Relaxed structures from a DFT study of interstitial H at the intrinsic stacking fault on (111) in BN (F-43m)

They can include metastable forms and reference structures, such as a clean host or a free molecule. Learned potentials proposed many of the starting structures, and made any amorphous part.

A guest at one site (B132HN132, charge +1), relaxed in r2SCAN:
265
Lattice="7.6573 -4.4209 0 0 8.8419 0 0 0 22.9619" pbc="T T T"
N 7.652 -4.417 1.545
N 3.823 -2.207 1.543
N 6.376 -2.207 1.545
N 2.547 0.004 1.544
N 5.099 0.004 1.544
N 7.652 0.004 1.545
N 1.271 2.214 1.545
N 3.823 2.214 1.545
N 6.375 2.214 1.545
N 2.547 4.425 1.544
N 5.099 4.424 1.545
N 1.27 6.635 1.544
B 5.098 -2.943 2.057
B 7.652 -2.943 2.059
B 1.27 -0.733 2.058
B 3.823 -0.733 2.057
B 6.376 -0.732 2.059
B 2.546 1.478 2.059
B 5.099 1.477 2.059
B 7.651 1.478 2.059
B 1.27 3.688 2.059
B 3.823 3.688 2.059
B 6.375 3.688 2.059
B 2.546 5.898 2.057
N 5.096 -2.942 3.628
N 7.65 -2.943 3.633
N 1.27 -0.732 3.631
N 3.821 -0.732 3.628
N 6.374 -0.731 3.631
N 2.544 1.478 3.632
N 5.097 1.478 3.631
N 7.65 1.48 3.632
N 1.269 3.689 3.631
N 3.821 3.688 3.631
N 6.374 3.689 3.633
N 2.545 5.899 3.628
B 6.37 -3.677 4.139
B 2.547 -1.47 4.137
B 5.097 -1.467 4.14
B 7.65 -1.467 4.144
B 1.269 0.741 4.142
B 3.821 0.741 4.142
B 6.374 0.742 4.144
B 2.544 2.952 4.144
B 5.096 2.951 4.144
B 7.651 2.952 4.142
B 1.269 5.163 4.142
B 3.82 5.162 4.14
N 6.365 -3.674 5.711
N 2.549 -1.471 5.714
N 5.095 -1.465 5.713
N 7.649 -1.466 5.718
N 1.268 0.738 5.727
N 3.819 0.74 5.718
N 6.374 0.745 5.718
N 2.542 2.951 5.718
N 5.094 2.951 5.718
N 7.653 2.955 5.727
N 1.27 5.166 5.718
N 3.817 5.163 5.713
B 7.641 -4.411 6.204
B 3.827 -2.209 6.227
B 6.368 -2.193 6.227
B 2.551 -0.005 6.219
B 5.099 0.008 6.229
B 7.649 0.01 6.234
B 1.267 2.218 6.234
B 3.817 2.213 6.234
B 6.37 2.216 6.234
B 2.543 4.423 6.229
B 5.083 4.424 6.227
B 1.28 6.636 6.219
N 7.468 -4.311 7.761
N 3.834 -2.213 7.805
N 6.352 -2.167 7.801
N 2.576 -0.013 7.808
N 5.107 0.014 7.804
N 7.653 0.016 7.806
N 1.259 2.212 7.804
N 3.813 2.207 7.806
N 6.372 2.225 7.804
N 2.542 4.413 7.804
N 5.053 4.425 7.801
N 1.3 6.619 7.808
B 5.094 -2.941 8.329
B 7.601 -2.864 8.319
B 3.883 -0.744 8.335
B 6.374 -0.712 8.328
B 2.543 1.482 8.338
B 5.095 1.479 8.329
B 7.646 1.479 8.338
B 1.267 3.691 8.329
B 3.804 3.678 8.328
B 6.281 3.692 8.319
B 2.587 5.852 8.335
B 1.622 -0.936 8.423
H 0.415 -0.239 8.481
N 5.108 -2.949 9.889
N 7.654 -2.945 9.879
N 1.31 -0.756 9.886
N 3.847 -0.742 9.894
N 6.385 -0.732 9.89
N 2.554 1.473 9.888
N 5.105 1.474 9.889
N 1.277 3.685 9.889
N 3.827 3.679 9.89
N 6.378 3.687 9.879
N 0.002 5.895 9.888
N 2.567 5.882 9.894
B 6.379 -3.683 10.42
B 5.121 -1.476 10.427
B 3.837 0.738 10.425
B 6.38 0.735 10.423
B 1.289 0.753 10.417
B 5.101 2.943 10.423
B 7.65 2.93 10.417
B 0.002 2.954 10.423
B 2.554 2.95 10.423
B 3.839 5.146 10.427
B 1.28 5.151 10.425
B 2.602 -1.502 10.451
N 6.384 -3.685 11.985
N 2.563 -1.479 11.992
N 5.112 -1.475 11.99
N 1.28 0.734 11.977
N 3.833 0.735 11.987
N 6.385 0.736 11.988
N 0.004 2.946 11.987
N 2.555 2.945 11.988
N 5.108 2.946 11.987
N 1.28 5.156 11.987
N 3.834 5.154 11.99
N 0.005 7.368 11.977
B 5.109 -2.949 12.525
B 1.279 -0.738 12.518
B 3.839 -0.737 12.528
B 6.386 -0.738 12.525
B 0.001 1.473 12.52
B 2.557 1.473 12.521
B 5.109 1.473 12.524
B 1.279 3.681 12.524
B 3.832 3.681 12.525
B 6.383 3.684 12.52
B 0.003 5.892 12.521
B 2.558 5.887 12.528
N 5.108 -2.948 14.088
N 1.279 -0.738 14.082
N 3.832 -0.737 14.088
N 6.384 -0.737 14.088
N 0.003 1.472 14.085
N 2.554 1.472 14.085
N 5.107 1.473 14.087
N 1.279 3.683 14.087
N 3.831 3.683 14.088
N 6.384 3.683 14.085
N 0.003 5.895 14.085
N 2.555 5.893 14.088
B 6.384 -3.685 14.616
B 2.555 -1.475 14.616
B 5.108 -1.475 14.618
B 1.278 0.736 14.614
B 3.831 0.737 14.617
B 6.383 0.736 14.617
B 0.003 2.947 14.616
B 2.554 2.947 14.617
B 5.107 2.946 14.616
B 1.278 5.157 14.617
B 3.832 5.156 14.618
B 0.002 7.368 14.614
N 6.383 -3.684 16.17
N 2.553 -1.473 16.17
N 5.106 -1.474 16.172
N 1.277 0.736 16.17
N 3.83 0.737 16.171
N 6.382 0.737 16.171
N 0.001 2.947 16.171
N 2.553 2.947 16.171
N 5.106 2.947 16.171
N 1.277 5.158 16.171
N 3.83 5.158 16.172
N 0.001 7.368 16.17
B 3.829 -2.21 16.695
B 6.382 -2.21 16.695
B 0.001 0 16.694
B 2.553 0 16.695
B 5.106 0 16.695
B 1.277 2.21 16.695
B 3.829 2.211 16.695
B 6.382 2.211 16.695
B 0.001 4.421 16.695
B 2.553 4.421 16.695
B 5.106 4.421 16.695
B 1.277 6.632 16.695
N 3.828 -2.209 18.254
N 6.381 -2.21 18.254
N 0 0.001 18.253
N 2.552 0.001 18.253
N 5.104 0.001 18.254
N 1.276 2.211 18.254
N 3.828 2.211 18.254
N 6.381 2.212 18.254
N -0.001 4.422 18.254
N 2.552 4.422 18.254
N 5.104 4.422 18.254
N 1.276 6.632 18.253
B 5.104 -2.946 18.775
B 7.656 -2.946 18.775
B 1.275 -0.736 18.775
B 3.828 -0.736 18.775
B 6.38 -0.736 18.775
B 2.551 1.475 18.775
B 5.104 1.475 18.775
B 7.656 1.475 18.775
B 1.275 3.685 18.775
B 3.828 3.685 18.775
B 6.38 3.685 18.775
B 2.551 5.896 18.775
N 5.103 -2.945 20.337
N 7.655 -2.945 20.337
N 1.274 -0.735 20.337
N 3.826 -0.735 20.337
N 6.379 -0.735 20.337
N 2.55 1.476 20.337
N 5.103 1.476 20.337
N 7.655 1.476 20.337
N 1.274 3.686 20.337
N 3.826 3.686 20.337
N 6.379 3.686 20.337
N 2.55 5.896 20.337
B 6.378 -3.682 20.856
B 2.55 -1.471 20.856
B 5.102 -1.471 20.856
B 7.655 -1.471 20.856
B 1.274 0.739 20.856
B 3.826 0.739 20.856
B 6.379 0.739 20.856
B 2.55 2.949 20.856
B 5.102 2.949 20.856
B 7.655 2.949 20.856
B 1.274 5.16 20.856
B 3.826 5.16 20.856
N 6.377 -3.681 22.422
N 2.548 -1.471 22.421
N 5.101 -1.471 22.421
N 7.654 -1.471 22.422
N 1.272 0.74 22.422
N 3.825 0.74 22.421
N 6.377 0.74 22.422
N 2.549 2.95 22.422
N 5.101 2.95 22.422
N 7.653 2.95 22.422
N 1.272 5.161 22.421
N 3.825 5.16 22.421
B 7.653 -4.418 22.938
B 3.824 -2.207 22.937
B 6.377 -2.207 22.938
B 2.548 0.003 22.937
B 5.101 0.003 22.938
B 7.653 0.003 22.938
B 1.272 2.214 22.938
B 3.824 2.213 22.938
B 6.377 2.214 22.938
B 2.548 4.424 22.938
B 5.101 4.424 22.938
B 1.272 6.635 22.937

A guest at one site (B132HN132, charge +1), relaxed in r2SCAN:
265
Lattice="7.6573 -4.4209 0 0 8.8419 0 0 0 22.9619" pbc="T T T"
N 6.371 -2.206 1.539
N 2.542 0.005 1.54
N 5.095 0.004 1.541
N 7.648 0.004 1.541
N 1.267 2.215 1.541
N 3.819 2.214 1.541
N 6.371 2.214 1.54
N 2.542 4.425 1.541
N 5.094 4.425 1.539
N 7.647 4.425 1.54
N 1.266 6.636 1.54
N 3.817 6.637 1.537
B 5.091 5.901 2.049
B 7.647 -2.941 2.052
B 3.818 -0.732 2.053
B 6.371 -0.732 2.055
B 2.542 1.479 2.055
B 5.094 1.477 2.055
B 7.646 1.478 2.054
B 1.266 3.689 2.055
B 3.818 3.688 2.054
B 6.37 3.688 2.052
B 2.541 5.9 2.052
B 1.266 8.11 2.053
N 7.644 -2.94 3.623
N 3.816 -0.73 3.626
N 6.369 -0.731 3.627
N 2.539 1.479 3.628
N 5.092 1.478 3.629
N 7.645 1.48 3.627
N 1.265 3.691 3.629
N 3.816 3.689 3.627
N 6.367 3.69 3.623
N 2.539 5.901 3.625
N 5.085 5.904 3.615
N 1.264 8.111 3.626
B 2.542 -1.468 4.134
B 5.091 -1.466 4.136
B 7.646 -1.466 4.14
B 1.264 0.744 4.135
B 3.815 0.742 4.141
B 6.368 0.742 4.141
B 2.54 2.953 4.142
B 5.091 2.951 4.139
B 7.644 2.952 4.133
B 1.263 5.165 4.139
B 3.813 5.164 4.135
B 6.355 5.171 4.119
N 2.543 -1.469 5.715
N 5.091 -1.465 5.712
N 7.646 -1.466 5.715
N 1.255 0.741 5.717
N 3.811 0.739 5.72
N 6.369 0.743 5.715
N 2.539 2.952 5.716
N 5.089 2.951 5.714
N 7.641 2.96 5.715
N 1.264 5.17 5.719
N 3.81 5.164 5.71
N 6.34 5.179 5.675
B 7.59 -4.382 6.154
B 3.825 -2.209 6.227
B 6.365 -2.195 6.221
B 2.539 -0.005 6.222
B 5.095 0.005 6.229
B 7.646 0.008 6.232
B 1.265 2.217 6.231
B 3.814 2.213 6.233
B 6.365 2.214 6.228
B 2.539 4.424 6.229
B 5.074 4.425 6.218
B 1.277 6.642 6.216
N 7.468 4.499 7.711
N 3.839 -2.216 7.805
N 6.375 -2.202 7.799
N 2.578 -0.01 7.819
N 5.114 0.002 7.803
N 1.273 2.202 7.803
N 3.821 2.205 7.805
N 6.375 2.218 7.801
N 0 4.429 7.804
N 2.543 4.413 7.804
N 5.057 4.422 7.797
N 1.305 6.627 7.821
H 0.439 8.142 7.775
B 7.65 -2.919 8.327
B 3.888 -0.75 8.337
B 6.386 -0.733 8.327
B 2.555 1.481 8.34
B 5.101 1.471 8.328
B 7.649 1.469 8.342
B 1.272 3.683 8.329
B 3.81 3.676 8.327
B 6.288 3.689 8.318
B 2.594 5.854 8.34
B 5.105 5.892 8.328
B 1.626 -0.9 8.486
N 1.311 -0.751 9.903
N 3.852 -0.747 9.896
N 6.392 -0.742 9.887
N 0.01 1.461 9.88
N 2.561 1.47 9.89
N 5.111 1.468 9.887
N 1.282 3.679 9.888
N 3.833 3.676 9.889
N 6.384 3.683 9.876
N 0.006 5.89 9.888
N 2.572 5.88 9.896
N 5.115 5.888 9.888
B 5.126 -1.483 10.426
B 1.293 0.746 10.422
B 3.842 0.734 10.425
B 6.385 0.729 10.422
B 0.009 2.944 10.42
B 2.56 2.945 10.423
B 5.108 2.939 10.42
B 7.655 2.931 10.414
B 1.285 5.147 10.424
B 3.846 5.142 10.427
B 6.388 5.152 10.417
B 2.604 -1.503 10.459
N 2.568 -1.484 11.996
N 5.117 -1.48 11.989
N 1.285 0.731 11.982
N 3.837 0.731 11.987
N 6.389 0.731 11.986
N 0.008 2.941 11.984
N 2.56 2.942 11.987
N 5.113 2.942 11.985
N 3.839 5.15 11.989
N 1.284 5.152 11.986
N 6.39 5.152 11.983
N 0.008 7.364 11.977
B 1.283 -0.741 12.52
B 3.843 -0.741 12.528
B 6.39 -0.743 12.522
B 0.006 1.469 12.52
B 2.561 1.469 12.522
B 5.113 1.469 12.522
B 1.283 3.677 12.522
B 3.837 3.677 12.523
B 6.387 3.68 12.518
B 0.007 5.888 12.52
B 2.562 5.883 12.528
B 5.114 5.888 12.523
N 3.836 -0.741 14.088
N 6.387 -0.741 14.086
N 0.006 1.469 14.084
N 2.558 1.469 14.085
N 5.111 1.47 14.086
N 1.281 3.68 14.086
N 3.834 3.679 14.087
N 6.387 3.68 14.083
N 0.006 5.891 14.084
N 2.558 5.889 14.088
N 5.111 5.89 14.087
N 1.282 8.101 14.083
B 5.111 -1.478 14.616
B 1.281 0.733 14.614
B 3.834 0.734 14.616
B 6.386 0.733 14.614
B 0.005 2.943 14.615
B 2.557 2.943 14.615
B 5.11 2.943 14.615
B 1.28 5.153 14.615
B 3.834 5.153 14.616
B 6.386 5.154 14.614
B 0.004 7.364 14.613
B 2.558 7.364 14.615
N 5.108 -1.476 16.17
N 1.279 0.734 16.168
N 3.831 0.735 16.169
N 6.384 0.734 16.169
N 0.003 2.944 16.169
N 2.555 2.945 16.169
N 5.108 2.945 16.169
N 1.278 5.155 16.169
N 3.831 5.155 16.17
N 6.384 5.155 16.169
N 0.003 7.366 16.168
N 2.555 7.366 16.169
B 6.383 -2.213 16.693
B 2.554 -0.002 16.693
B 5.107 -0.002 16.693
B 1.278 2.208 16.693
B 3.831 2.209 16.693
B 6.383 2.208 16.693
B 0.002 4.419 16.693
B 2.554 4.419 16.693
B 5.107 4.419 16.693
B 1.278 6.629 16.692
B 3.831 6.629 16.693
B 0.002 8.84 16.692
N 6.381 -2.211 18.251
N 2.552 -0.001 18.251
N 5.104 -0.001 18.251
N 1.276 2.209 18.251
N 3.828 2.21 18.251
N 6.381 2.21 18.251
N -0.001 4.42 18.251
N 2.552 4.42 18.251
N 5.104 4.42 18.251
N 1.275 6.631 18.251
N 3.828 6.631 18.251
N -0.001 8.841 18.251
B 7.656 -2.948 18.772
B 3.827 -0.737 18.772
B 6.38 -0.737 18.772
B 2.551 1.473 18.772
B 5.104 1.473 18.772
B 7.656 1.473 18.772
B 1.275 3.684 18.772
B 3.827 3.684 18.772
B 6.38 3.684 18.772
B 2.551 5.894 18.772
B 5.103 5.894 18.772
B 1.275 8.105 18.772
N 7.654 -2.946 20.334
N 3.825 -0.736 20.334
N 6.377 -0.736 20.334
N 2.549 1.475 20.334
N 5.101 1.474 20.334
N 7.653 1.475 20.334
N 1.272 3.685 20.334
N 3.825 3.685 20.334
N 6.377 3.685 20.334
N 2.548 5.896 20.334
N 5.101 5.896 20.334
N 1.272 8.106 20.334
B 5.1 -1.472 20.852
B 7.653 -1.472 20.852
B 1.272 0.738 20.852
B 3.824 0.738 20.852
B 6.377 0.738 20.853
B 2.548 2.949 20.853
B 5.1 2.948 20.852
B 7.653 2.949 20.852
B 1.272 5.159 20.852
B 3.824 5.159 20.852
B 6.376 5.159 20.852
B 2.548 7.37 20.852
N 5.098 -1.471 22.417
N 7.651 -1.471 22.418
N 1.269 0.74 22.418
N 3.822 0.739 22.418
N 6.374 0.739 22.418
N 2.546 2.95 22.418
N 5.098 2.95 22.418
N 7.65 2.95 22.418
N 1.269 5.16 22.418
N 3.821 5.16 22.417
N 6.374 5.16 22.417
N 2.545 7.371 22.417
B 6.373 -2.207 22.933
B 2.545 0.003 22.933
B 5.097 0.003 22.934
B 7.65 0.003 22.934
B 1.269 2.214 22.934
B 3.821 2.213 22.934
B 6.373 2.213 22.934
B 2.545 4.424 22.934
B 5.097 4.424 22.933
B 7.649 4.424 22.933
B 1.268 6.635 22.933
B 3.82 6.635 22.932

A guest at one site (B132HN132, charge +1), relaxed in r2SCAN:
265
Lattice="7.6573 -4.4209 0 0 8.8419 0 0 0 22.9619" pbc="T T T"
N 6.374 -2.208 1.539
N 2.545 0.002 1.539
N 5.097 0.003 1.539
N 7.65 0.003 1.539
N 1.269 2.213 1.539
N 3.822 2.213 1.539
N 6.374 2.213 1.54
N 2.546 4.423 1.539
N 5.098 4.423 1.54
N 7.65 4.423 1.539
N 1.269 6.633 1.54
N 3.822 6.634 1.54
B 7.649 -2.945 2.055
B 3.821 -0.734 2.055
B 6.372 -0.733 2.054
B 2.545 1.476 2.055
B 5.097 1.477 2.055
B 7.65 1.476 2.055
B 1.269 3.687 2.055
B 3.821 3.687 2.056
B 6.373 3.687 2.056
B 2.545 5.897 2.056
B 5.097 5.897 2.055
B 1.268 8.107 2.055
N 7.646 -2.943 3.623
N 3.818 -0.733 3.624
N 6.369 -0.732 3.621
N 2.542 1.478 3.624
N 5.094 1.478 3.624
N 7.647 1.478 3.625
N 1.266 3.689 3.623
N 3.819 3.689 3.624
N 6.371 3.688 3.625
N 2.543 5.899 3.625
N 5.095 5.899 3.624
N 1.266 8.108 3.624
B 5.093 -1.469 4.136
B 7.643 -1.467 4.133
B 1.264 0.74 4.136
B 3.818 0.741 4.136
B 6.37 0.742 4.137
B 2.542 2.953 4.136
B 5.094 2.952 4.138
B 7.646 2.951 4.139
B 1.266 5.162 4.138
B 3.818 5.163 4.139
B 6.37 5.162 4.138
B 2.541 7.372 4.138
N 5.091 -1.467 5.709
N 7.637 -1.464 5.699
N 1.261 0.742 5.706
N 3.816 0.742 5.71
N 6.368 0.743 5.71
N 2.539 2.954 5.707
N 5.092 2.953 5.712
N 7.644 2.951 5.713
N 1.264 5.164 5.711
N 3.817 5.165 5.713
N 6.368 5.163 5.71
N 2.54 7.374 5.711
B 3.815 -2.203 6.223
B 6.365 -2.204 6.218
B 2.539 0.005 6.217
B 5.093 0.005 6.218
B 7.643 0.008 6.22
B 1.249 2.224 6.203
B 3.815 2.217 6.218
B 6.367 2.215 6.224
B 2.54 4.428 6.224
B 5.092 4.426 6.225
B 7.643 4.425 6.223
B 1.263 6.637 6.225
N 3.816 -2.198 7.803
N 6.361 -2.204 7.794
N 2.536 0.013 7.799
N 5.095 0.005 7.798
N 7.643 0.009 7.796
N 1.234 2.232 7.759
N 3.806 2.215 7.801
N 6.363 2.212 7.803
N 2.541 4.429 7.799
N 5.091 4.425 7.8
N 7.641 4.425 7.798
N 1.264 6.638 7.799
B 2.485 1.512 8.238
B 7.626 -2.943 8.302
B 3.829 -0.726 8.3
B 6.376 -0.735 8.311
B 5.091 1.469 8.305
B 7.647 1.479 8.312
B 1.259 3.7 8.304
B 3.817 3.69 8.314
B 6.366 3.686 8.317
B 2.541 5.903 8.317
B 5.091 5.897 8.312
B 1.26 8.109 8.312
N 2.358 1.555 9.794
N 7.607 -2.946 9.88
N 1.271 -0.729 9.885
N 3.857 -0.742 9.902
N 6.391 -0.742 9.889
H 2.999 0.792 9.875
N 5.13 1.463 9.9
N 1.268 3.695 9.881
N 3.825 3.675 9.886
N 6.373 3.677 9.888
N 0.009 5.898 9.886
N 2.553 5.903 9.888
N 5.095 5.885 9.886
B 5.145 -1.518 10.428
B 7.655 -1.475 10.414
B 1.182 0.742 10.403
B 6.441 0.727 10.425
B 7.655 2.946 10.417
B 2.542 2.978 10.411
B 5.107 2.951 10.43
B 6.361 5.149 10.414
B 1.282 5.164 10.414
B 3.824 5.156 10.418
B 2.546 7.365 10.433
B 4.189 0.564 10.576
N 2.562 -1.478 11.993
N 5.122 -1.494 11.996
N 1.281 0.735 11.973
N 3.885 0.709 12.002
N 6.407 0.731 11.996
N 0.008 2.941 11.987
N 2.563 2.935 11.975
N 5.115 2.941 11.994
N 3.835 5.15 11.989
N 6.387 5.149 11.989
N 1.289 5.152 11.987
N 0.009 7.363 11.988
B 3.843 -0.774 12.548
B 6.399 -0.747 12.533
B 0.003 1.471 12.524
B 2.55 1.473 12.504
B 1.282 3.678 12.521
B 3.838 3.678 12.524
B 6.393 3.681 12.526
B 0.021 5.891 12.529
B 2.561 5.883 12.526
B 5.116 5.877 12.529
B 1.282 8.1 12.522
B 5.146 1.482 12.552
N 1.285 -0.741 14.086
N 3.839 -0.749 14.094
N 6.391 -0.744 14.092
N 0.008 1.468 14.087
N 2.565 1.464 14.071
N 5.121 1.47 14.096
N 1.286 3.677 14.085
N 3.836 3.677 14.087
N 6.39 3.679 14.09
N 0.012 5.889 14.091
N 2.561 5.888 14.09
N 5.114 5.886 14.092
B 5.116 -1.484 14.625
B 1.284 0.73 14.614
B 3.839 0.73 14.618
B 6.395 0.73 14.625
B 0.01 2.94 14.62
B 2.562 2.941 14.614
B 5.115 2.946 14.624
B 1.286 5.151 14.62
B 3.836 5.151 14.621
B 6.39 5.151 14.621
B 0.009 7.363 14.62
B 2.558 7.36 14.622
N 6.388 -3.689 16.173
N 5.112 -1.479 16.173
N 1.284 0.733 16.168
N 3.835 0.732 16.168
N 6.389 0.732 16.174
N 0.007 2.942 16.172
N 2.559 2.941 16.168
N 5.111 2.944 16.173
N 1.283 5.152 16.172
N 3.835 5.152 16.172
N 0.007 7.364 16.172
N 2.558 7.363 16.172
B 6.388 -2.215 16.699
B 0.006 -0.004 16.697
B 2.557 -0.004 16.696
B 5.111 -0.005 16.698
B 1.282 2.206 16.696
B 3.834 2.206 16.696
B 6.387 2.207 16.699
B 0.007 4.416 16.699
B 2.558 4.416 16.697
B 5.111 4.417 16.699
B 1.281 6.626 16.698
B 3.834 6.626 16.698
N 6.385 -2.214 18.254
N 0.004 -0.003 18.253
N 2.556 -0.003 18.252
N 5.108 -0.003 18.253
N 1.28 2.207 18.252
N 3.832 2.207 18.252
N 6.384 2.208 18.253
N 0.003 4.418 18.254
N 2.556 4.417 18.252
N 5.108 4.418 18.254
N 1.279 6.628 18.253
N 3.832 6.628 18.253
B 3.831 -0.739 18.776
B 6.384 -0.74 18.777
B 0.003 1.471 18.776
B 2.555 1.471 18.776
B 5.107 1.471 18.776
B 1.279 3.681 18.776
B 3.831 3.681 18.776
B 6.384 3.682 18.777
B 0.003 5.892 18.777
B 2.555 5.891 18.776
B 5.107 5.892 18.777
B 1.279 8.102 18.776
N 3.828 -0.738 20.335
N 6.381 -0.738 20.335
N 0 1.472 20.335
N 2.552 1.472 20.335
N 5.105 1.472 20.335
N 1.276 3.683 20.335
N 3.829 3.683 20.335
N 6.381 3.683 20.335
N 0 5.893 20.335
N 2.552 5.893 20.335
N 5.105 5.893 20.335
N 1.276 8.104 20.335
B 5.104 -1.474 20.856
B 7.656 -1.475 20.856
B 1.275 0.736 20.856
B 3.827 0.736 20.856
B 6.38 0.736 20.856
B 2.551 2.946 20.856
B 5.104 2.946 20.856
B 7.656 2.946 20.856
B 1.275 5.157 20.856
B 3.828 5.157 20.856
B 6.38 5.157 20.856
B 2.551 7.367 20.856
N 5.101 -1.473 22.418
N 7.654 -1.473 22.418
N 1.273 0.737 22.418
N 3.825 0.737 22.417
N 6.377 0.737 22.418
N 2.549 2.948 22.418
N 5.101 2.948 22.418
N 7.654 2.948 22.418
N 1.273 5.158 22.418
N 3.825 5.158 22.418
N 6.378 5.158 22.418
N 2.549 7.369 22.418
B 6.377 -2.21 22.936
B 2.548 0.001 22.936
B 5.1 0.001 22.936
B 7.653 0.001 22.936
B 1.272 2.211 22.936
B 3.824 2.212 22.936
B 6.377 2.211 22.936
B 2.548 4.422 22.936
B 5.101 4.422 22.936
B 7.653 4.422 22.936
B 1.272 6.632 22.936
B 3.824 6.632 22.936
